Relaxed structures: P63/mmc BN(0001) on R3m MoS2(0001)

7 cells of BN(0001) on 4 of MoS2(0001), with [1-540] along [1-210]; the film is strained by −4.0% and −4.0% in the plane and −2.1% along its normal. The learned potential PET-MAD placed the film on the substrate, for up to three pairs of terminations. DFT then relaxed up to 6 Å on each side of the interface, with the rest of the substrate held and the rest of the film rigid, and the same atoms of each slab alone.

The interface (42 B, 16 Mo, 42 N and 32 S atoms), relaxed in r2SCAN+rVV10:
132
Lattice="6.3551 0 0 -3.1776 5.5037 0 0 0 56" pbc="T T F"
S 1.587 0.926 7.506
S 4.764 0.926 7.506
S -0.002 3.678 7.506
S 3.175 3.678 7.506
Mo -0.002 0.008 9.06
Mo 3.175 0.008 9.06
Mo -1.591 2.76 9.06
Mo 1.586 2.76 9.06
S 1.587 0.927 10.614
S 4.764 0.927 10.614
S -0.002 3.679 10.614
S 3.176 3.679 10.614
S 0 0 13.649
S 3.178 0 13.649
S -1.589 2.752 13.649
S 1.589 2.752 13.649
Mo 0 1.835 15.203
Mo 3.178 1.835 15.203
Mo -1.589 4.586 15.203
Mo 1.589 4.586 15.203
S 0 0 16.758
S 3.178 0 16.758
S -1.589 2.752 16.758
S 1.589 2.752 16.758
S 0 1.835 19.852
S 3.178 1.835 19.852
S -1.589 4.586 19.852
S 1.589 4.586 19.852
Mo 1.589 0.917 21.406
Mo 4.766 0.917 21.406
Mo 0 3.669 21.406
Mo 3.178 3.669 21.406
S 0 1.835 22.961
S 3.178 1.835 22.961
S -1.589 4.586 22.961
S 1.589 4.586 22.961
S 1.589 0.905 25.98
S 4.766 0.905 25.98
S 0 3.657 25.981
S 3.178 3.656 25.98
Mo 1.589 2.74 27.533
Mo 4.767 2.74 27.533
Mo 0 5.491 27.533
Mo 3.178 5.491 27.532
S 1.589 0.905 29.085
S 4.766 0.905 29.085
S 0 3.657 29.09
S 3.178 3.656 29.085
B 4.998 0.216 32.336
N 3.634 0.476 32.319
B 0.913 1.001 32.338
N -0.448 1.265 32.344
B 3.182 1.788 32.304
N 1.82 2.052 32.329
N 4.092 2.835 32.312
B 3.635 4.146 32.331
N 2.273 4.409 32.346
N -1.811 5.193 32.338
B -0.901 2.575 32.394
B 1.364 3.361 32.402
B -0.449 4.93 32.395
N 0.004 3.622 32.508
N 5 0.212 35.587
B 3.638 0.474 35.596
N 0.915 0.998 35.587
B -0.447 1.261 35.594
N 3.185 1.785 35.585
B 1.823 2.047 35.597
N -0.901 2.571 35.612
B 4.092 2.833 35.596
N 1.369 3.357 35.615
B 0.007 3.619 35.616
N 3.638 4.143 35.586
B 2.276 4.406 35.595
N -0.447 4.93 35.613
B -1.809 5.192 35.594
B 4.998 0.214 38.868
N 3.637 0.476 38.869
B 0.913 1.001 38.868
N -0.449 1.262 38.869
B 3.183 1.787 38.868
N 1.821 2.049 38.869
B -0.903 2.573 38.868
N 4.09 2.835 38.869
B 1.367 3.359 38.868
N 0.005 3.621 38.869
B 3.636 4.146 38.868
N 2.275 4.407 38.869
B -0.449 4.932 38.868
N -1.811 5.194 38.869
N 4.998 0.212 42.038
B 3.636 0.474 42.039
N 0.913 0.998 42.038
B -0.449 1.261 42.039
N 3.183 1.785 42.038
B 1.821 2.047 42.039
N -0.903 2.571 42.038
B 4.09 2.833 42.039
N 1.367 3.357 42.038
B 0.005 3.619 42.039
N 3.637 4.144 42.038
B 2.275 4.406 42.039
N -0.449 4.93 42.038
B -1.811 5.192 42.039
B 4.989 0.185 45.276
N 3.627 0.447 45.276
B 0.904 0.971 45.276
N -0.458 1.233 45.276
B 3.173 1.757 45.276
N 1.812 2.019 45.276
B -0.912 2.543 45.276
N 4.081 2.805 45.276
B 1.358 3.329 45.276
N -0.004 3.591 45.276
B 3.627 4.116 45.276
N 2.266 4.378 45.276
B -0.458 4.902 45.276
N -1.82 5.164 45.276
N 4.998 0.22 48.545
N 0.913 1.006 48.545
N 3.183 1.792 48.545
N -0.903 2.578 48.545
N 1.367 3.365 48.545
N 3.637 4.151 48.545
N -0.449 4.937 48.545
B 3.637 0.482 48.551
B -0.449 1.268 48.551
B 1.821 2.054 48.551
B 4.09 2.841 48.551
B 0.005 3.627 48.551
B 2.275 4.413 48.551
B -1.811 5.199 48.551

The strained slab of P63/mmc BN(0001) alone (42 B and 42 N atoms), relaxed in r2SCAN+rVV10:
84
Lattice="6.3551 0 0 -3.1776 5.5037 0 0 0 30.24" pbc="T T F"
N -0.447 1.239 7.046
B -0.901 2.549 7.033
N 0.007 3.598 7
B -0.447 4.908 7.039
B 5 0.191 7.063
N 3.638 0.453 7.059
B 0.914 0.977 7.064
B 3.184 1.763 7.077
N 1.822 2.025 7.081
N 4.092 2.811 7.059
B 1.368 3.336 7.057
B 3.638 4.122 7.068
N 2.276 4.384 7.079
N -1.809 5.17 7.053
N 4.998 0.19 10.332
B 3.636 0.452 10.327
N 0.912 0.976 10.329
B -0.449 1.238 10.327
N 3.182 1.762 10.332
B 1.82 2.024 10.331
N -0.903 2.548 10.319
B 4.09 2.811 10.328
N 1.366 3.335 10.331
B 0.005 3.597 10.322
N 3.636 4.121 10.333
B 2.274 4.383 10.333
N -0.449 4.907 10.319
B -1.811 5.169 10.327
B 5.006 0.215 13.576
N 3.644 0.477 13.576
B 0.92 1.001 13.576
N -0.441 1.263 13.576
B 3.19 1.788 13.576
N 1.828 2.049 13.576
B -0.895 2.574 13.576
N 4.098 2.836 13.576
B 1.374 3.36 13.576
N 0.013 3.622 13.576
B 3.644 4.146 13.576
N 2.282 4.408 13.576
B -0.442 4.933 13.576
N -1.803 5.194 13.576
N 5.006 0.213 16.746
B 3.644 0.475 16.746
N 0.921 0.999 16.746
B -0.441 1.261 16.746
N 3.19 1.785 16.746
B 1.828 2.048 16.746
N -0.895 2.572 16.746
B 4.098 2.834 16.746
N 1.375 3.358 16.746
B 0.012 3.62 16.746
N 3.644 4.144 16.746
B 2.282 4.407 16.746
N -0.441 4.93 16.746
B -1.803 5.193 16.746
B 4.997 0.185 19.983
N 3.635 0.447 19.984
B 0.911 0.971 19.983
N -0.45 1.234 19.984
B 3.181 1.758 19.983
N 1.819 2.02 19.984
B -0.905 2.544 19.983
N 4.089 2.806 19.984
B 1.365 3.33 19.983
N 0.004 3.592 19.984
B 3.635 4.117 19.983
N 2.273 4.378 19.984
B -0.451 4.903 19.983
N -1.812 5.165 19.984
N 5.006 0.22 23.253
B 3.644 0.482 23.258
N 0.92 1.007 23.253
B -0.441 1.269 23.258
N 3.19 1.793 23.253
B 1.828 2.055 23.258
N -0.895 2.579 23.253
B 4.098 2.841 23.258
N 1.374 3.365 23.253
B 0.013 3.627 23.258
N 3.644 4.152 23.253
B 2.282 4.414 23.258
N -0.441 4.938 23.253
B -1.803 5.2 23.258
